Relaxed structures: F-43m InP(110) on P4/nmm PrSF(001)

2 cells of InP(110) on 3 of PrSF(001), with [1-10] along [100]; the film is strained by +1.2% and −4.6% in the plane and +0.7% along its normal. The learned potential PET-MAD placed the film on the substrate, for up to three pairs of terminations. DFT then relaxed up to 6 Å on each side of the interface, with the rest of the substrate held and the rest of the film rigid, and the same atoms of each slab alone.

The interface (18 F, 22 In, 22 P, 18 Pr and 18 S atoms), relaxed in r2SCAN+rVV10:
98
Lattice="3.9719 0 0 0 11.9158 0 0 0 56" pbc="T T F"
S 1.99 0 6.705
S 1.99 3.972 6.705
S 1.99 7.944 6.705
Pr 0.005 1.98 7.635
Pr 0.005 5.952 7.635
Pr 0.005 9.924 7.635
F 1.989 1.982 9.278
F 0.006 3.967 9.28
F 1.989 5.954 9.278
F 0.006 7.939 9.28
F 1.989 9.926 9.278
F 0.006 11.911 9.28
Pr 1.987 3.97 10.905
Pr 1.987 7.942 10.905
Pr 1.987 11.914 10.905
S 0 1.986 11.774
S 0 5.958 11.774
S 0 9.93 11.774
S 1.986 0 13.847
S 1.986 3.972 13.847
S 1.986 7.944 13.847
Pr 0 1.986 14.693
Pr 0 5.958 14.693
Pr 0 9.93 14.693
F 0 0 16.275
F 1.986 1.986 16.275
F 0 3.972 16.275
F 1.986 5.958 16.275
F 0 7.944 16.275
F 1.986 9.93 16.275
Pr 1.986 0 17.856
Pr 1.986 3.972 17.856
Pr 1.986 7.944 17.856
S 0 1.986 18.702
S 0 5.958 18.702
S 0 9.93 18.702
S 1.986 0 20.775
S 1.986 3.972 20.775
S 1.986 7.944 20.775
Pr 0 2.017 21.6
Pr 0 9.902 21.589
Pr 0 5.961 21.689
F 0 0.018 23.061
F 1.986 9.882 23.126
F 1.986 2.045 23.194
F 0 4.004 23.336
F 1.986 5.95 23.322
F 0 7.913 23.266
Pr 1.986 11.869 24.566
Pr 1.986 3.961 24.939
Pr 1.986 8.044 24.888
S 0 1.804 25.581
S 0 10.078 25.558
S 0 5.966 25.889
P 1.986 8.555 27.869
P 1.986 3.294 27.995
In 0 1.814 28.245
In 0 7.13 28.305
In 1.986 10.193 29.819
P 0 11.785 29.896
In 1.986 4.292 30.283
P 0 5.772 30.375
In 0 1.182 32.128
P 1.986 8.925 32.104
P 1.986 2.725 32.245
In 0 7.388 32.282
In 1.985 4.268 34.285
P 0 5.813 34.285
In 1.985 10.226 34.285
P 0 11.771 34.285
In 3.971 1.289 36.381
P 1.986 2.834 36.381
In 3.971 7.247 36.381
P 1.986 8.792 36.381
In 1.985 4.268 38.477
P 0 5.813 38.477
In 1.985 10.226 38.477
P 0 11.771 38.477
In 3.971 1.289 40.573
P 1.986 2.834 40.573
In 3.971 7.247 40.573
P 1.986 8.792 40.573
In 1.985 4.268 42.668
P 0 5.813 42.669
In 1.985 10.226 42.668
P 0 11.771 42.669
In 0.003 1.315 44.723
In 0.003 7.273 44.723
P 1.99 2.867 44.789
P 1.99 8.825 44.789
P 0.009 5.822 46.825
P 0.009 11.78 46.825
In 1.996 4.279 46.944
In 1.996 10.237 46.944
In 0.004 1.715 48.495
In 0.004 7.673 48.495
P 1.992 3.017 49.188
P 1.992 8.975 49.188

The strained slab of F-43m InP(110) alone (22 In and 22 P atoms), relaxed in r2SCAN+rVV10:
44
Lattice="3.9719 0 0 0 11.9158 0 0 0 34.56" pbc="T T F"
P 1.984 3.057 6.553
P 1.984 9.015 6.553
In 3.97 1.749 7.253
In 3.97 7.706 7.253
In 1.985 4.298 8.795
In 1.985 10.256 8.795
P 3.971 5.846 8.928
P 3.971 11.804 8.928
In 3.969 1.345 11.025
P 1.983 2.899 10.962
In 3.969 7.303 11.025
P 1.983 8.857 10.962
In 1.98 4.299 13.088
P 3.968 5.845 13.088
In 1.98 10.257 13.088
P 3.968 11.803 13.088
In 3.966 1.32 15.184
P 1.982 2.866 15.184
In 3.966 7.278 15.184
P 1.982 8.823 15.184
In 1.98 4.299 17.28
P 3.968 5.845 17.28
In 1.98 10.257 17.28
P 3.968 11.803 17.28
In 3.966 1.32 19.376
P 1.982 2.866 19.376
In 3.966 7.278 19.376
P 1.982 8.823 19.376
In 1.98 4.299 21.472
P 3.968 5.845 21.472
In 1.98 10.257 21.472
P 3.968 11.803 21.472
In 3.971 1.346 23.526
In 3.971 7.304 23.526
P 1.986 2.898 23.592
P 1.986 8.856 23.592
P 0.005 5.854 25.628
P 0.005 11.811 25.628
In 1.991 4.311 25.747
In 1.991 10.268 25.747
In 3.971 1.746 27.298
In 3.971 7.704 27.298
P 1.987 3.049 27.991
P 1.987 9.007 27.991
